Relaxed structures: P-3m1 Sm2O2S(01-11) on P21/c Ba2TiO4(001)

3 cells of Sm2O2S(01-11) on 2 of Ba2TiO4(001), with [10-1-1] along [110]; the film is strained by +4.4% and +1.8% in the plane and −2.0% along its normal. The learned potential PET-MAD placed the film on the substrate, for up to three pairs of terminations. DFT then relaxed up to 6 Å on each side of the interface, with the rest of the substrate held and the rest of the film rigid, and the same atoms of each slab alone.

The interface (32 Ba, 100 O, 18 S, 36 Sm and 16 Ti atoms), relaxed in r2SCAN+rVV10:
202
Lattice="6.0955 7.6536 0 -6.0955 7.6536 0 0 0 50.4" pbc="T T F"
Ba 0.071 3.525 6.744
Ba 0.071 11.179 6.744
O -1.581 9.354 7.152
O 4.514 9.354 7.152
O -4.588 8.99 7.264
O 1.508 8.99 7.264
O 2.599 3.996 7.763
O -0.647 5.918 7.829
O 2.599 11.65 7.763
O -0.647 13.572 7.829
Ti -3.138 9.851 7.885
Ti 2.957 9.851 7.885
Ba -3.242 6.546 7.955
Ba 2.853 6.546 7.955
Ba -0.216 1.068 9.421
O 0.004 3.618 9.426
Ba -0.216 8.722 9.421
O 0.004 11.272 9.426
Ti -0.319 5.392 9.512
Ti -0.319 13.046 9.512
O -2.964 9.153 9.582
O 3.131 9.153 9.582
O -4.911 6.275 10.08
O 1.185 6.275 10.08
O -1.757 5.856 10.543
O 4.338 5.856 10.543
Ba 2.499 3.822 10.808
Ba 2.499 11.475 10.808
Ba -3.363 7.657 11.88
Ba 2.732 7.657 11.88
O 0.939 2.032 12.002
O 0.939 9.686 12.002
O -2.005 10.139 12.507
O 4.091 10.139 12.507
Ti -0.472 1.687 13.094
Ti -0.472 9.341 13.094
Ba -0.639 5.032 13.168
O -4.052 5.209 13.188
O 2.043 5.209 13.188
O -0.75 7.57 13.25
O 5.345 7.57 13.25
Ba -0.639 12.686 13.168
O -0.166 2.444 14.732
O -3.468 7.737 14.67
O 2.628 7.737 14.67
O -0.166 10.098 14.732
Ti -3.746 5.966 14.826
Ti 2.35 5.966 14.826
Ba -3.579 10.275 14.753
Ba 2.517 10.275 14.753
O -2.213 5.168 15.413
O 3.882 5.168 15.413
O 0.938 5.622 15.918
O 0.938 13.275 15.918
Ba -0.855 7.65 16.04
Ba 5.24 7.65 16.04
Ba -0.628 3.823 17.12
Ba -0.628 11.477 17.12
O -2.421 9.448 17.241
O 3.674 9.448 17.241
O 0.73 1.341 17.746
O 0.73 8.995 17.746
Ti -3.833 9.793 18.333
Ti 2.262 9.793 18.333
O -1.317 6.271 18.428
O 4.778 6.271 18.428
Ba -4 6.448 18.407
Ba 2.096 6.448 18.407
O 1.984 3.91 18.489
O 1.984 11.564 18.489
O -0.733 3.743 19.91
O -0.733 11.397 19.91
Ba -0.844 1.205 19.992
Ba -0.844 8.859 19.992
O -3.527 9.036 19.971
O 2.569 9.036 19.971
Ti -1.011 5.514 20.066
Ti -1.011 13.168 20.066
O 0.521 6.312 20.652
O 0.521 13.966 20.652
O -2.423 5.859 21.157
O 3.673 5.859 21.157
Ba 1.88 3.83 21.279
Ba 1.88 11.484 21.279
O 0.255 1.977 22.223
Ba -3.985 7.663 22.36
Ba 2.053 7.681 22.455
O 0.315 9.781 22.516
O -2.646 10.216 22.968
O 3.504 10.34 23.07
Ti -1.073 1.749 23.436
Ti -1.132 9.379 23.52
O -1.393 7.597 23.571
O 4.58 7.646 23.643
Ba -1.348 12.759 23.59
Ba -1.062 4.964 23.738
O 1.302 12.989 23.81
O 1.864 5.286 24.026
O -0.445 2.4 24.977
O -4.157 7.895 25.244
O 1.557 7.899 25.208
O -0.925 10.019 25.216
Ba 1.684 10.508 25.322
Ba 2.165 2.862 25.394
Ti -4.206 6.088 25.378
O -2.602 5.356 25.734
Ti 1.807 6.176 25.66
Ba -1.215 7.566 26.228
Ba 5.235 7.728 26.211
O 0.355 5.463 26.509
O 3.386 5.756 26.503
O 0.694 13.279 26.658
O -2.841 10.673 28.026
O 1.341 10.708 28.043
O -0.703 2.872 28.197
Sm -0.735 9.882 28.741
Sm -0.627 5.044 28.816
Sm 3.301 5.199 28.816
S -2.808 7.48 28.821
S 1.257 7.568 28.76
Sm 1.316 2.046 28.885
Sm 3.312 9.773 28.866
Sm 1.288 12.866 28.871
S 5.33 7.451 29.068
O -0.758 11.914 29.648
O -2.732 4.235 29.679
O 1.312 4.212 29.697
O -0.749 9.334 30.933
O 3.301 9.313 31.04
O -4.779 9.293 31.058
Sm -2.74 8.247 31.639
Sm 1.266 8.257 31.619
S -0.726 6.008 31.73
Sm 5.346 8.281 31.691
S 3.302 6.003 31.756
S 1.303 13.649 31.769
Sm -2.776 3.813 31.968
Sm 1.313 3.801 31.991
Sm -0.743 11.452 31.957
O 1.265 10.395 32.644
O -0.737 2.764 32.659
O -2.748 10.392 32.653
O -2.77 7.782 33.884
O 1.294 7.782 33.884
O 5.358 7.782 33.884
Sm -4.801 6.735 34.581
Sm -0.738 6.735 34.581
Sm 3.326 6.735 34.581
S -2.771 4.484 34.741
S 1.293 4.484 34.741
S -0.739 12.138 34.741
Sm -0.738 2.233 34.902
Sm -2.77 9.887 34.902
Sm 1.294 9.887 34.902
O -4.802 8.839 35.598
O -0.738 8.839 35.598
O 3.326 8.839 35.598
O -4.802 6.243 36.836
O -0.738 6.243 36.836
O 3.326 6.243 36.836
Sm -2.769 5.196 37.533
Sm 1.294 5.196 37.533
Sm -0.738 12.85 37.533
S -0.739 2.946 37.693
S -2.771 10.599 37.693
S 1.293 10.599 37.693
Sm -4.802 8.349 37.854
Sm -0.738 8.349 37.854
Sm 3.326 8.349 37.854
O -2.77 7.301 38.55
O 1.294 7.301 38.55
O 5.357 7.301 38.55
O -2.767 4.717 39.715
O 1.297 4.717 39.715
O -0.735 12.371 39.715
Sm -0.736 3.741 40.319
Sm -2.768 11.395 40.319
Sm 1.296 11.395 40.319
S -4.806 9.113 40.492
S -0.742 9.113 40.492
S 3.321 9.113 40.492
Sm -2.77 6.821 40.742
Sm 1.294 6.821 40.742
Sm 5.358 6.821 40.742
O -0.736 5.812 41.332
O 3.328 5.812 41.332
O 1.296 13.466 41.332
O -0.739 3.176 42.444
O -2.77 10.829 42.444
O 1.293 10.829 42.444
Sm 1.294 2.23 43.07
Sm -0.738 9.884 43.07
Sm 3.326 9.884 43.07
Sm -0.741 5.209 43.456
Sm 3.323 5.209 43.456
S -2.768 7.676 43.466
S 1.295 7.676 43.466
S 5.359 7.676 43.466
Sm 1.291 12.863 43.456
O -2.771 4.282 43.91
O 1.293 4.282 43.91
O -0.739 11.936 43.91

The strained slab of P-3m1 Sm2O2S(01-11) alone (36 O, 18 S and 36 Sm atoms), relaxed in r2SCAN+rVV10:
90
Lattice="6.0955 7.6536 0 -6.0955 7.6536 0 0 0 28.8" pbc="T T F"
O -0.715 3.302 6.415
O -2.747 10.956 6.415
O 1.316 10.956 6.415
Sm 1.316 2.32 6.913
S -2.747 7.581 6.923
S 1.317 7.582 6.923
S 5.38 7.582 6.923
Sm -0.715 9.973 6.913
Sm 3.348 9.973 6.913
Sm -0.715 5.385 7.306
Sm 3.348 5.385 7.306
Sm 1.316 13.039 7.306
O -2.747 4.403 7.979
O 1.316 4.404 7.979
O -0.716 12.057 7.979
O 1.316 1.738 9.126
O -0.715 9.392 9.127
O 3.348 9.392 9.127
Sm -2.747 8.359 9.771
Sm 1.317 8.359 9.771
Sm 5.38 8.359 9.771
S -4.779 6.104 9.998
S -0.715 6.104 9.998
S 3.349 6.104 9.998
Sm -2.747 3.843 10.181
Sm 1.316 3.843 10.181
Sm -0.715 11.496 10.181
O -0.716 2.82 10.821
O -2.747 10.474 10.821
O 1.316 10.474 10.821
O -2.747 7.883 12.068
O 1.317 7.883 12.068
O 5.38 7.883 12.068
Sm -4.779 6.836 12.765
Sm -0.715 6.836 12.765
Sm 3.349 6.836 12.765
S -2.748 4.585 12.925
S 1.316 4.585 12.925
S -0.716 12.239 12.925
Sm -0.715 2.335 13.086
Sm -2.747 9.988 13.086
Sm 1.317 9.988 13.086
O -4.779 8.941 13.783
O -0.715 8.941 13.783
O 3.348 8.941 13.783
O -4.779 6.345 15.02
O -0.715 6.345 15.02
O 3.349 6.345 15.02
Sm -2.747 5.298 15.717
Sm 1.317 5.298 15.717
Sm -0.715 12.951 15.717
S -0.716 3.047 15.877
S -2.748 10.701 15.877
S 1.316 10.701 15.877
Sm -4.779 8.45 16.038
Sm -0.715 8.45 16.038
Sm 3.349 8.45 16.038
O -2.747 7.403 16.735
O 1.316 7.403 16.735
O 5.38 7.403 16.735
O -2.744 4.819 17.9
O 1.319 4.819 17.9
O -0.713 12.473 17.9
Sm -0.713 3.843 18.503
Sm -2.745 11.496 18.503
Sm 1.319 11.496 18.503
S -4.783 9.214 18.676
S -0.72 9.214 18.676
S 3.344 9.214 18.676
Sm -2.747 6.922 18.926
Sm 1.317 6.922 18.926
Sm 5.38 6.922 18.926
O -0.713 5.913 19.517
O 3.351 5.913 19.517
O 1.319 13.567 19.517
O -0.716 3.277 20.628
O -2.748 10.931 20.628
O 1.316 10.931 20.628
Sm 1.317 2.331 21.254
Sm -0.715 9.985 21.254
Sm 3.348 9.985 21.254
Sm -0.718 5.31 21.64
Sm 3.346 5.31 21.64
S -2.746 7.777 21.65
S 1.318 7.777 21.65
S 5.382 7.777 21.65
Sm 1.314 12.964 21.64
O -2.748 4.384 22.094
O 1.315 4.384 22.094
O -0.717 12.037 22.094
